Relaxed point defects in MgZn2CdSe4 (R3m)

Each is one defect in a periodic cell, named by the atoms that it adds and removes. Nearby atoms may have rearranged, and its site needn't be the most stable one. Unless it was free, the lattice is the bulk crystal's, which may come from another functional.

Se in place of one Mg atom (Cd7Mg6Se29Zn14, charge -1, atomic moments summing to 0.7 μB), loosely relaxed in r2SCAN+rVV10:
56
Lattice="-10.2707 -3.5579 0 -8.2166 7.1158 0 -2.0541 -1.186 -13.5472" pbc="T T T"
Se -19.85 2.562 -12.527
Se -6.287 -1.177 -11.061
Se -10.314 -1.118 -11.074
Se -12.351 2.337 -11.053
Se -14.43 -1.219 -11.035
Se -16.337 2.342 -11.049
Se -8.269 2.433 -11.034
Zn -10.214 -3.537 -10.568
Zn -16.454 0.003 -10.261
Zn -12.383 -0.022 -10.272
Zn -8.294 0.063 -10.287
Zn -14.346 3.58 -10.265
Se -10.511 5.895 -10.283
Zn -4.394 0.058 -10.143
Zn -10.365 3.425 -10.129
Se -10.213 -3.517 -7.966
Se -12.346 -0.039 -7.842
Se -8.233 0.022 -7.849
Se -14.351 3.565 -7.836
Se -6.195 3.58 -7.827
Se -4.233 0.044 -7.702
Se -10.288 3.479 -7.692
Cd -12.288 -2.443 -6.825
Cd -8.217 -2.367 -6.807
Cd -14.38 1.186 -6.793
Cd -8.243 4.845 -6.803
Cd -10.303 1.091 -6.698
Cd -6.274 1.26 -6.669
Cd -12.334 4.759 -6.708
Se -12.334 -2.412 -4.188
Se -8.208 -2.379 -4.189
Se -14.356 1.156 -4.168
Se -8.242 4.74 -4.172
Se -10.269 1.151 -4.094
Se -6.176 1.172 -4.074
Se -12.329 4.72 -4.091
Zn -16.429 2.358 -3.453
Zn -10.284 -1.245 -3.38
Zn -8.222 2.396 -3.364
Zn -4.081 2.357 -3.379
Zn -6.172 -1.217 -3.346
Zn -12.321 2.35 -3.348
Zn -10.282 5.922 -3.249
Se -16.357 2.376 -1.053
Se -10.256 -1.247 -0.97
Se -6.154 -1.199 -0.909
Se -12.263 2.334 -0.912
Se -8.217 2.39 -0.93
Se -4.127 2.375 -0.934
Se -10.141 6.023 -0.88
Mg -12.284 -0.068 -0.078
Mg -8.255 -0.007 -0.106
Mg -4.037 -0.036 -0.114
Mg -14.348 3.512 -0.085
Mg -6.174 3.624 -0.081
Mg -10.253 3.669 -0.103

Se in place of one Cd atom (Cd6Mg7Se29Zn14, charge +2), loosely relaxed in r2SCAN+rVV10:
56
Lattice="-10.2707 -3.5579 0 -8.2166 7.1158 0 -2.0541 -1.186 -13.5472" pbc="T T T"
Se -14.382 -1.211 -10.968
Se -10.264 -1.188 -11.01
Se -6.193 -1.174 -11.02
Se -12.33 2.348 -11.011
Se -16.41 2.361 -10.967
Se -8.227 2.397 -10.969
Se -10.243 5.948 -11.028
Zn -4.109 -0.04 -10.41
Zn -14.35 3.58 -10.365
Zn -10.3 3.591 -10.399
Zn -10.236 -3.532 -10.265
Zn -12.31 -0.025 -10.263
Zn -8.245 0.026 -10.26
Zn -16.427 -0.002 -10.231
Se -10.332 3.583 -7.855
Se -10.197 -3.609 -7.817
Se -12.366 -0.065 -7.817
Se -4.104 -0.086 -7.843
Se -8.252 0.079 -7.813
Se -6.122 3.531 -7.784
Se -14.359 3.622 -7.829
Se -12.301 4.768 -6.926
Cd -12.212 -2.415 -6.692
Cd -8.261 -2.261 -6.685
Cd -10.36 1.128 -6.68
Cd -14.349 1.18 -6.681
Cd -6.214 1.186 -6.651
Cd -8.164 4.726 -6.683
Se -12.331 -2.38 -4.098
Se -8.221 -2.371 -4.091
Se -14.379 1.193 -4.088
Se -10.275 1.194 -4.089
Se -6.153 1.18 -4.069
Se -8.217 4.733 -4.088
Se -12.329 4.75 -4.07
Zn -10.279 -1.178 -3.333
Zn -6.184 -1.179 -3.313
Zn -16.431 2.376 -3.327
Zn -12.327 2.361 -3.314
Zn -8.21 2.374 -3.318
Zn -4.1 2.387 -3.322
Zn -10.25 5.94 -3.326
Se -10.279 -1.175 -0.903
Se -6.163 -1.202 -0.887
Se -16.427 2.37 -0.894
Se -12.328 2.37 -0.885
Se -8.207 2.368 -0.889
Se -4.109 2.385 -0.89
Se -10.272 5.926 -0.895
Mg -10.264 -3.548 -0.067
Mg -4.114 0.008 -0.059
Mg -12.325 -0.001 -0.014
Mg -8.217 -0.005 -0.038
Mg -10.265 3.55 -0.047
Mg -14.378 3.55 -0.008
Mg -6.163 3.564 -0.014

Mg in place of one Se atom (Cd7Mg8Se27Zn14, charge +2), relaxed in r2SCAN+rVV10:
56
Lattice="-10.2707 -3.5579 0 -8.2166 7.1158 0 -2.0541 -1.186 -13.5472" pbc="T T T"
Mg -8.216 2.333 -13.534
Se -14.395 -1.214 -10.976
Se -10.322 -1.181 -10.963
Se -6.163 -1.223 -11
Se -16.486 2.331 -10.997
Se -12.275 2.331 -11.018
Se -10.214 5.9 -10.972
Se -8.203 2.364 -10.937
Zn -14.378 3.419 -10.867
Zn -10.268 -3.517 -10.171
Zn -12.367 -0.026 -10.16
Zn -3.943 0.041 -10.217
Zn -8.364 0.055 -10.185
Zn -10.247 3.566 -10.178
Zn -16.417 -0.033 -10.143
Mg -6.135 -1.569 -8.491
Se -10.3 3.421 -7.75
Se -10.249 -3.477 -7.737
Se -4.129 -0.186 -7.741
Se -8.091 -0.129 -7.712
Se -12.578 0.132 -7.742
Se -16.285 0.228 -7.739
Cd -14.398 1.989 -6.889
Cd -8.266 4.745 -6.757
Cd -12.318 -2.244 -6.683
Cd -10.356 1.007 -6.7
Cd -6.066 1.405 -6.709
Cd -7.992 -2.736 -6.602
Cd -12.472 4.353 -6.61
Se -14.382 1.22 -4.231
Se -12.351 -2.381 -4.093
Se -10.275 1.15 -4.096
Se -6.16 1.168 -4.111
Se -8.211 4.725 -4.126
Se -8.22 -2.41 -4.038
Se -12.328 4.709 -4.046
Zn -8.214 2.367 -3.37
Zn -4.131 2.43 -3.403
Zn -10.237 5.914 -3.366
Zn -10.292 -1.196 -3.327
Zn -6.167 -1.194 -3.328
Zn -16.404 2.313 -3.317
Zn -12.362 2.32 -3.316
Se -10.273 -1.218 -0.881
Se -6.174 -1.211 -0.87
Se -16.456 2.313 -0.882
Se -12.325 2.343 -0.873
Se -8.187 2.333 -0.92
Se -4.11 2.396 -0.937
Se -10.265 5.901 -0.904
Mg -4.104 0.014 -0.178
Mg -14.411 3.51 -0.064
Mg -10.233 3.512 -0.082
Mg -12.32 -0.03 -0.016
Mg -8.234 -0.014 -0.012
Mg -8.213 7.091 -0.02

Mg in place of one Se atom (Cd7Mg8Se27Zn14, charge +4), relaxed in r2SCAN+rVV10:
56
Lattice="-10.2707 -3.5579 0 -8.2166 7.1158 0 -2.0541 -1.186 -13.5472" pbc="T T T"
Se -6.218 -1.224 -11.093
Se -14.431 -1.096 -11.092
Se -10.315 -1.107 -11.093
Se -12.343 2.316 -11.094
Se -16.345 2.395 -11.092
Se -8.131 2.363 -11.094
Zn -8.234 0.009 -10.359
Zn -12.392 -0.026 -10.253
Zn -16.443 0.098 -10.252
Zn -14.297 3.555 -10.261
Zn -9.585 -3.134 -10.135
Zn -4.803 0.409 -10.126
Zn -10.242 2.775 -10.134
Mg -10.262 5.92 -8.644
Se -10.288 -3.572 -7.856
Se -8.221 -0.01 -7.913
Se -4.082 -0.034 -7.862
Se -12.317 0.101 -7.859
Se -14.502 3.524 -7.866
Se -6.079 3.479 -7.86
Se -10.244 3.58 -7.855
Cd -12.332 -2.16 -6.668
Cd -10.23 1.048 -6.668
Cd -14.385 1.194 -6.708
Cd -6.292 1.194 -6.669
Cd -12.506 4.592 -6.691
Cd -8.14 -2.263 -6.635
Cd -7.999 4.654 -6.649
Se -12.307 -2.386 -4.113
Se -8.249 -2.387 -4.081
Se -14.358 1.161 -4.134
Se -10.261 1.23 -4.122
Se -6.144 1.162 -4.124
Se -12.357 4.729 -4.142
Se -8.209 4.747 -4.096
Zn -6.181 -1.192 -3.374
Zn -10.28 -1.113 -3.373
Zn -16.371 2.333 -3.376
Zn -12.342 2.376 -3.372
Zn -8.177 2.373 -3.378
Zn -4.093 2.368 -3.392
Zn -10.317 5.901 -3.424
Se -6.142 -1.173 -0.955
Se -12.32 2.38 -0.952
Se -8.206 2.353 -0.959
Se -4.121 2.378 -0.97
Se -10.321 5.886 -0.971
Se -10.288 -1.115 -0.927
Se -16.373 2.353 -0.925
Mg -10.273 -3.552 -0.803
Mg -12.381 0.021 -0.131
Mg -8.18 -0.008 -0.133
Mg -4.106 0.035 -0.137
Mg -10.245 3.518 -0.138
Mg -6.177 3.534 -0.133
Mg -14.342 3.598 -0.129

Mg in place of one Se atom (Cd7Mg8Se27Zn14, charge -2), relaxed in r2SCAN+rVV10:
56
Lattice="-10.2707 -3.5579 0 -8.2166 7.1158 0 -2.0541 -1.186 -13.5472" pbc="T T T"
Mg -14.413 -1.174 -13.487
Mg -10.267 -1.166 -13.524
Mg -6.137 -1.178 -13.542
Mg -20.505 2.376 -13.517
Mg -8.211 2.352 -13.535
Se -16.629 2.244 -11.112
Se -12.251 2.28 -11.114
Se -10.285 -1.222 -10.956
Se -6.16 -1.128 -10.987
Se -8.232 2.32 -10.97
Se -10.313 5.882 -10.964
Se -14.383 -1.159 -10.933
Zn -10.323 -3.598 -10.155
Zn -8.233 -0.01 -10.185
Zn -4.096 0.053 -10.19
Zn -10.299 3.496 -10.177
Zn -16.498 -0.03 -10.107
Zn -12.291 0.009 -10.137
Zn -14.482 3.017 -10.017
Mg -6.13 -2.044 -8.415
Se -10.547 -3.397 -7.752
Se -10.01 3.397 -7.769
Se -8.078 -0.34 -7.735
Se -4.142 -0.256 -7.75
Se -16.178 0.162 -7.728
Se -12.589 0.295 -7.733
Cd -14.362 2.454 -7.383
Cd -6.155 1.292 -6.882
Cd -12.606 -2.124 -6.753
Cd -10.247 0.966 -6.811
Cd -8.08 4.853 -6.827
Cd -12.336 4.17 -6.645
Cd -16.381 4.032 -6.535
Se -14.37 1.228 -4.272
Se -6.121 1.212 -4.183
Se -12.329 -2.311 -4.1
Se -10.266 1.205 -4.148
Se -8.183 4.786 -4.146
Se -8.244 -2.294 -3.954
Se -12.251 4.794 -4.003
Zn -6.126 -1.139 -3.36
Zn -16.339 2.389 -3.388
Zn -12.397 2.379 -3.386
Zn -8.175 2.396 -3.449
Zn -4.107 2.521 -3.379
Zn -10.288 -1.117 -3.288
Zn -10.215 5.988 -3.337
Se -8.178 2.352 -0.978
Se -6.15 -1.163 -0.872
Se -16.456 2.33 -0.926
Se -12.321 2.353 -0.911
Se -4.106 2.375 -0.906
Se -10.233 5.952 -0.87
Se -10.295 -1.162 -0.815
Mg -14.404 3.539 -0.088
Mg -10.232 3.537 -0.092

Mg in place of one Se atom (Cd7Mg8Se27Zn14, charge +1, atomic moments summing to 0.5 μB), relaxed in r2SCAN+rVV10:
56
Lattice="-10.2707 -3.5579 0 -8.2166 7.1158 0 -2.0541 -1.186 -13.5472" pbc="T T T"
Mg -14.386 -1.196 -13.544
Mg -8.204 2.336 -13.545
Se -14.385 -1.226 -10.961
Se -10.309 -1.175 -10.962
Se -16.48 2.339 -10.96
Se -12.241 2.314 -11.046
Se -8.164 2.329 -10.961
Se -10.23 5.884 -10.992
Se -6.156 -1.258 -10.922
Zn -14.343 3.391 -10.806
Zn -10.3 -3.511 -10.16
Zn -3.964 0.016 -10.169
Zn -10.202 3.548 -10.193
Zn -16.41 -0.046 -10.096
Zn -12.36 -0.027 -10.13
Zn -8.325 0.023 -10.147
Mg -6.146 -1.826 -8.318
Se -10.507 -3.458 -7.751
Se -10.069 3.336 -7.786
Se -8.088 -0.222 -7.701
Se -4.144 -0.203 -7.732
Se -16.228 0.211 -7.712
Se -12.626 0.253 -7.73
Cd -14.45 2.25 -6.98
Cd -6.118 1.366 -6.763
Cd -8.174 4.793 -6.755
Cd -12.515 -2.135 -6.691
Cd -10.33 0.944 -6.718
Cd -12.275 4.253 -6.742
Cd -8.235 -2.877 -6.598
Se -14.387 1.252 -4.278
Se -12.352 -2.355 -4.091
Se -10.275 1.168 -4.102
Se -6.145 1.189 -4.134
Se -12.31 4.715 -4.122
Se -8.197 4.756 -4.114
Se -8.24 -2.365 -4.02
Zn -6.142 -1.185 -3.375
Zn -8.201 2.379 -3.396
Zn -4.122 2.473 -3.409
Zn -10.259 5.925 -3.386
Zn -10.295 -1.173 -3.31
Zn -12.381 2.343 -3.345
Zn -16.376 2.357 -3.323
Se -10.28 -1.198 -0.858
Se -6.158 -1.202 -0.892
Se -16.443 2.327 -0.875
Se -8.179 2.338 -0.937
Se -12.333 2.358 -0.885
Se -4.102 2.383 -0.931
Se -10.273 5.914 -0.912
Mg -4.103 0.01 -0.098
Mg -10.23 3.52 -0.104
Mg -8.217 -0.01 -0.012
Mg -14.405 3.533 -0.03
Mg -8.216 7.096 -0.028

Mg in place of one Se atom (Cd7Mg8Se27Zn14, charge +3, atomic moments summing to 0.3 μB), relaxed in r2SCAN+rVV10:
56
Lattice="-10.2707 -3.5579 0 -8.2166 7.1158 0 -2.0541 -1.186 -13.5472" pbc="T T T"
Se -6.218 -1.212 -11.074
Se -14.404 -1.123 -11.072
Se -10.305 -1.12 -11.079
Se -12.337 2.326 -11.069
Se -16.349 2.37 -11.065
Se -8.158 2.361 -11.074
Zn -8.238 0.009 -10.316
Zn -14.313 3.564 -10.252
Zn -9.735 -3.24 -10.164
Zn -16.438 0.048 -10.242
Zn -12.368 -0.02 -10.238
Zn -4.595 0.284 -10.17
Zn -10.251 3.02 -10.17
Mg -10.267 5.927 -9.08
Se -8.227 -0.002 -7.88
Se -10.319 -3.59 -7.842
Se -4.052 -0.042 -7.837
Se -12.313 0.08 -7.839
Se -14.476 3.544 -7.849
Se -6.1 3.489 -7.84
Se -10.256 3.621 -7.829
Cd -8.198 -2.299 -6.682
Cd -12.327 -2.211 -6.688
Cd -10.238 1.133 -6.703
Cd -14.386 1.2 -6.725
Cd -6.232 1.164 -6.703
Cd -12.465 4.641 -6.699
Cd -8.057 4.674 -6.676
Se -12.316 -2.381 -4.115
Se -8.243 -2.378 -4.105
Se -14.367 1.172 -4.135
Se -10.266 1.217 -4.13
Se -6.148 1.165 -4.131
Se -12.344 4.733 -4.132
Se -8.205 4.742 -4.103
Zn -6.176 -1.191 -3.379
Zn -10.28 -1.134 -3.387
Zn -16.39 2.356 -3.385
Zn -12.336 2.375 -3.375
Zn -8.189 2.368 -3.383
Zn -4.101 2.374 -3.39
Zn -10.295 5.911 -3.422
Se -8.21 2.358 -0.955
Se -4.118 2.374 -0.96
Se -10.311 5.894 -0.96
Se -6.151 -1.183 -0.95
Se -10.285 -1.133 -0.933
Se -16.385 2.355 -0.928
Se -12.322 2.376 -0.947
Mg -10.274 -3.557 -0.543
Mg -12.368 0.015 -0.106
Mg -8.189 -0.005 -0.112
Mg -4.112 0.025 -0.11
Mg -10.252 3.524 -0.107
Mg -6.174 3.536 -0.107
Mg -14.348 3.586 -0.097

Mg in place of one Se atom (Cd7Mg8Se27Zn14, charge -1, atomic moments summing to 0.5 μB), relaxed in r2SCAN+rVV10:
56
Lattice="-10.2707 -3.5579 0 -8.2166 7.1158 0 -2.0541 -1.186 -13.5472" pbc="T T T"
Mg -14.417 -1.196 -13.491
Mg -10.291 -1.181 -13.517
Mg -8.222 2.335 -13.51
Mg -20.504 2.364 -13.5
Se -16.567 2.277 -11.122
Se -12.208 2.265 -11.146
Se -6.156 -1.104 -11.026
Se -14.382 -1.156 -10.933
Se -10.269 -1.218 -10.944
Se -8.236 2.366 -10.933
Se -10.273 5.912 -10.93
Zn -8.242 0.03 -10.21
Zn -4.077 0.061 -10.22
Zn -10.312 3.531 -10.155
Zn -10.256 -3.584 -10.14
Zn -16.474 0.007 -10.139
Zn -12.283 -0.002 -10.142
Zn -14.375 3.045 -10.136
Mg -6.146 -1.965 -8.539
Se -4.169 -0.245 -7.76
Se -10.315 -3.403 -7.711
Se -8.054 -0.24 -7.739
Se -16.221 0.237 -7.74
Se -12.597 0.224 -7.737
Se -10.239 3.449 -7.72
Cd -14.4 2.412 -7.561
Cd -12.467 -2.228 -6.78
Cd -10.28 0.977 -6.807
Cd -6.101 1.359 -6.833
Cd -8.197 4.797 -6.829
Cd -12.523 4.272 -6.502
Cd -7.964 -2.876 -6.433
Se -14.389 1.203 -4.299
Se -6.133 1.192 -4.169
Se -8.199 4.749 -4.154
Se -12.352 -2.345 -4.12
Se -10.278 1.173 -4.148
Se -8.251 -2.343 -3.888
Se -12.279 4.757 -3.93
Zn -16.356 2.314 -3.361
Zn -12.417 2.307 -3.371
Zn -8.193 2.368 -3.435
Zn -4.12 2.506 -3.379
Zn -10.327 -1.146 -3.295
Zn -6.145 -1.144 -3.315
Zn -10.2 5.968 -3.339
Se -8.176 2.331 -0.975
Se -16.464 2.305 -0.907
Se -12.326 2.326 -0.912
Se -4.118 2.374 -0.912
Se -10.228 5.941 -0.876
Se -10.305 -1.185 -0.825
Se -6.168 -1.172 -0.85
Mg -14.405 3.521 -0.104
Mg -10.235 3.521 -0.131
Mg -4.087 0 -0.047

Cd in place of one Se atom (Cd8Mg7Se27Zn14, charge +2), loosely relaxed in r2SCAN+rVV10:
56
Lattice="-10.2707 -3.5579 0 -8.2166 7.1158 0 -2.0541 -1.186 -13.5472" pbc="T T T"
Se -14.391 -1.232 -10.99
Se -10.299 -1.181 -10.984
Se -16.49 2.321 -11.012
Se -12.278 2.321 -11.027
Se -8.198 2.332 -10.967
Se -10.237 5.908 -10.988
Se -6.168 -1.252 -10.938
Zn -14.381 3.42 -10.809
Zn -4.035 -0.016 -10.26
Zn -10.237 3.566 -10.255
Zn -10.274 -3.514 -10.228
Zn -16.421 -0.055 -10.196
Zn -12.359 -0.043 -10.197
Zn -8.285 -0.009 -10.219
Cd -14.348 4.535 -8.151
Se -10.405 -3.541 -7.788
Se -8.065 -0.1 -7.769
Se -4.248 -0.128 -7.803
Se -12.505 0.119 -7.772
Se -16.258 0.185 -7.782
Se -10.188 3.393 -7.814
Cd -14.358 1.859 -6.913
Cd -12.503 -2.289 -6.746
Cd -10.276 0.984 -6.748
Cd -6.132 1.386 -6.687
Cd -8.172 4.717 -6.749
Cd -8.57 -2.343 -6.488
Cd -11.884 4.773 -6.51
Se -14.379 1.262 -4.256
Se -12.338 -2.34 -4.128
Se -10.268 1.188 -4.13
Se -6.16 1.226 -4.098
Se -8.23 4.766 -4.12
Se -8.213 -2.368 -3.977
Se -12.315 4.758 -4.004
Zn -8.229 2.403 -3.357
Zn -4.103 2.452 -3.395
Zn -10.305 -1.141 -3.306
Zn -6.153 -1.115 -3.316
Zn -16.414 2.325 -3.332
Zn -12.34 2.339 -3.347
Zn -10.237 5.991 -3.306
Se -10.281 -1.188 -0.878
Se -6.16 -1.18 -0.872
Se -16.445 2.338 -0.9
Se -12.326 2.366 -0.905
Se -8.196 2.362 -0.918
Se -4.103 2.396 -0.938
Se -10.268 5.936 -0.87
Mg -4.105 0.032 -0.062
Mg -14.401 3.539 -0.074
Mg -10.245 3.537 -0.081
Mg -12.331 0 -0.02
Mg -8.228 0.006 -0.024
Mg -6.153 3.538 -0.009
Mg -18.473 3.556 -0.026

Cd in place of one Se atom (Cd8Mg7Se27Zn14, charge +4), relaxed in r2SCAN+rVV10:
56
Lattice="-10.2707 -3.5579 0 -8.2166 7.1158 0 -2.0541 -1.186 -13.5472" pbc="T T T"
Se -6.213 -1.24 -11.063
Se -14.434 -1.114 -11.059
Se -10.318 -1.133 -11.053
Se -12.353 2.3 -11.065
Se -8.152 2.349 -11.064
Se -16.345 2.374 -11.051
Zn -8.232 -0.011 -10.352
Zn -12.393 -0.038 -10.228
Zn -16.456 0.066 -10.231
Zn -14.3 3.542 -10.226
Zn -9.585 -3.161 -10.084
Zn -4.798 0.389 -10.09
Zn -10.261 2.773 -10.094
Cd -10.25 5.943 -8.744
Se -8.198 -0.004 -7.897
Se -10.221 -3.521 -7.78
Se -4.146 0 -7.802
Se -12.33 0.082 -7.834
Se -14.477 3.517 -7.831
Se -10.252 3.526 -7.805
Se -6.094 3.516 -7.835
Cd -14.383 1.191 -6.67
Cd -12.488 4.612 -6.665
Cd -12.341 -2.176 -6.635
Cd -8.051 -2.221 -6.583
Cd -10.232 0.975 -6.635
Cd -6.344 1.267 -6.612
Cd -8.026 4.672 -6.621
Se -12.308 -2.388 -4.078
Se -14.359 1.167 -4.101
Se -10.265 1.229 -4.097
Se -6.147 1.167 -4.078
Se -12.353 4.736 -4.111
Se -8.216 4.748 -4.066
Se -8.243 -2.381 -4.043
Zn -16.38 2.334 -3.353
Zn -4.089 2.373 -3.363
Zn -10.315 5.901 -3.377
Zn -6.175 -1.191 -3.334
Zn -10.281 -1.113 -3.348
Zn -12.343 2.384 -3.346
Zn -8.187 2.377 -3.347
Se -6.143 -1.177 -0.917
Se -10.293 -1.114 -0.902
Se -8.212 2.345 -0.928
Se -16.376 2.353 -0.901
Se -12.324 2.377 -0.925
Se -4.127 2.377 -0.94
Se -10.319 5.884 -0.927
Mg -10.274 -3.55 -0.736
Mg -12.386 0.019 -0.098
Mg -8.184 -0.016 -0.093
Mg -4.106 0.035 -0.102
Mg -10.25 3.512 -0.104
Mg -6.186 3.534 -0.104
Mg -14.345 3.592 -0.089

Cd in place of one Se atom (Cd8Mg7Se27Zn14, charge -2), relaxed in r2SCAN+rVV10:
56
Lattice="-10.2707 -3.5579 0 -8.2166 7.1158 0 -2.0541 -1.186 -13.5472" pbc="T T T"
Mg -12.308 -4.721 -13.504
Mg -14.413 -1.201 -13.473
Mg -10.284 -1.165 -13.512
Mg -8.209 2.345 -13.507
Se -6.188 -1.026 -11.273
Se -16.54 2.329 -11.052
Se -12.315 2.353 -11.071
Se -10.319 -1.17 -10.951
Se -10.312 5.892 -10.966
Se -14.39 -1.215 -10.921
Se -8.205 2.336 -10.946
Zn -14.474 3.616 -10.452
Zn -10.32 -3.557 -10.193
Zn -8.194 -0.056 -10.182
Zn -4.168 -0.052 -10.157
Zn -10.29 3.521 -10.196
Zn -16.438 -0.001 -10.1
Zn -12.368 0.043 -10.138
Cd -14.207 4.437 -8.182
Se -10.601 -3.475 -7.792
Se -8.093 -0.427 -7.752
Se -9.953 3.329 -7.794
Se -4.162 -0.369 -7.731
Se -16.158 0.086 -7.702
Se -12.577 0.249 -7.711
Cd -6.174 1.181 -6.95
Cd -10.187 0.873 -6.86
Cd -12.678 -2.193 -6.819
Cd -8.052 4.802 -6.827
Cd -14.355 2.149 -6.62
Cd -16.469 3.959 -6.648
Cd -12.161 3.978 -6.488
Se -10.265 1.199 -4.163
Se -6.141 1.167 -4.219
Se -12.316 -2.34 -4.148
Se -14.364 1.211 -4.06
Se -8.172 4.75 -4.145
Se -8.275 -2.334 -4.028
Se -12.245 4.79 -3.926
Zn -6.183 -1.18 -3.385
Zn -8.172 2.359 -3.439
Zn -4.117 2.399 -3.43
Zn -10.179 5.98 -3.351
Zn -10.288 -1.125 -3.311
Zn -16.405 2.402 -3.323
Zn -12.318 2.381 -3.298
Se -8.175 2.353 -0.965
Se -4.114 2.437 -0.986
Se -6.2 -1.185 -0.912
Se -16.464 2.343 -0.869
Se -10.211 5.945 -0.896
Se -10.299 -1.161 -0.841
Se -12.304 2.353 -0.837
Mg -4.104 0.05 -0.221
Mg -10.213 3.551 -0.054
Mg -14.401 3.544 -0.045

Cd in place of one Se atom (Cd8Mg7Se27Zn14, charge +3, atomic moments summing to 0.5 μB), relaxed in r2SCAN+rVV10:
56
Lattice="-10.2707 -3.5579 0 -8.2166 7.1158 0 -2.0541 -1.186 -13.5472" pbc="T T T"
Se -6.212 -1.225 -11.034
Se -14.412 -1.129 -11.031
Se -10.309 -1.14 -11.03
Se -12.343 2.321 -11.034
Se -8.163 2.349 -11.037
Se -16.361 2.367 -11.027
Zn -8.235 -0.008 -10.28
Zn -16.446 0.047 -10.208
Zn -12.371 -0.024 -10.202
Zn -14.321 3.548 -10.206
Zn -9.732 -3.25 -10.086
Zn -4.652 0.307 -10.089
Zn -10.256 2.939 -10.087
Cd -10.252 5.939 -9.37
Se -10.298 -3.576 -7.769
Se -8.212 -0.001 -7.848
Se -4.063 -0.038 -7.787
Se -12.317 0.066 -7.804
Se -14.459 3.542 -7.805
Se -6.113 3.51 -7.807
Se -10.256 3.61 -7.784
Cd -12.327 -2.231 -6.654
Cd -10.237 1.122 -6.682
Cd -14.385 1.195 -6.689
Cd -6.227 1.188 -6.671
Cd -12.444 4.651 -6.668
Cd -8.176 -2.294 -6.645
Cd -8.081 4.686 -6.643
Se -12.315 -2.382 -4.075
Se -8.24 -2.376 -4.065
Se -14.366 1.173 -4.099
Se -10.269 1.224 -4.106
Se -6.15 1.168 -4.096
Se -12.345 4.731 -4.094
Se -8.213 4.746 -4.065
Zn -10.28 -1.124 -3.362
Zn -16.392 2.353 -3.358
Zn -8.194 2.372 -3.354
Zn -4.101 2.376 -3.359
Zn -10.303 5.911 -3.37
Zn -6.171 -1.187 -3.343
Zn -12.337 2.375 -3.333
Se -6.15 -1.179 -0.912
Se -10.287 -1.122 -0.903
Se -8.213 2.35 -0.922
Se -16.381 2.352 -0.895
Se -12.324 2.373 -0.902
Se -4.125 2.376 -0.925
Se -10.316 5.891 -0.908
Mg -10.272 -3.552 -0.586
Mg -12.375 0.011 -0.066
Mg -8.189 -0.01 -0.067
Mg -4.114 0.031 -0.069
Mg -10.252 3.517 -0.07
Mg -6.184 3.533 -0.071
Mg -14.349 3.589 -0.06

Cd in place of one Se atom (Cd8Mg7Se27Zn14, charge -1, atomic moments summing to 0.5 μB), relaxed in r2SCAN+rVV10:
56
Lattice="-10.2707 -3.5579 0 -8.2166 7.1158 0 -2.0541 -1.186 -13.5472" pbc="T T T"
Mg -14.417 -1.191 -13.476
Mg -10.278 -1.186 -13.509
Mg -8.213 2.324 -13.501
Mg -10.268 5.925 -13.506
Se -6.133 -1.035 -11.261
Se -12.251 2.343 -11.112
Se -16.457 2.357 -11.024
Se -10.255 5.898 -10.95
Se -14.364 -1.195 -10.921
Se -10.289 -1.164 -10.937
Se -8.177 2.333 -10.935
Zn -14.311 3.606 -10.54
Zn -10.256 -3.543 -10.182
Zn -8.163 -0.052 -10.197
Zn -4.109 -0.03 -10.196
Zn -10.249 3.528 -10.208
Zn -16.415 0.012 -10.141
Zn -12.344 0.047 -10.136
Cd -14.403 4.447 -8.232
Se -10.502 -3.461 -7.761
Se -8.06 -0.426 -7.752
Se -4.132 -0.264 -7.756
Se -10.073 3.295 -7.784
Se -16.247 0.085 -7.724
Se -12.586 0.278 -7.71
Cd -6.164 1.19 -6.885
Cd -12.596 -2.174 -6.8
Cd -10.19 0.832 -6.814
Cd -8.157 4.773 -6.831
Cd -14.512 2.053 -6.712
Cd -12.207 4.271 -6.63
Cd -8.258 -3.086 -6.43
Se -6.151 1.156 -4.196
Se -8.185 4.729 -4.151
Se -12.336 -2.354 -4.14
Se -14.381 1.202 -4.109
Se -10.278 1.168 -4.148
Se -12.287 4.739 -4.018
Se -8.293 -2.346 -3.903
Zn -6.172 -1.182 -3.36
Zn -8.189 2.344 -3.424
Zn -4.127 2.406 -3.425
Zn -10.208 5.948 -3.385
Zn -10.339 -1.136 -3.261
Zn -12.343 2.346 -3.318
Zn -16.412 2.354 -3.283
Se -8.172 2.33 -0.963
Se -4.112 2.439 -0.985
Se -6.179 -1.192 -0.897
Se -12.318 2.351 -0.867
Se -10.227 5.928 -0.937
Se -10.308 -1.177 -0.807
Se -16.459 2.324 -0.839
Mg -4.09 0.055 -0.221
Mg -10.219 3.535 -0.105
Mg -14.396 3.539 -0.028
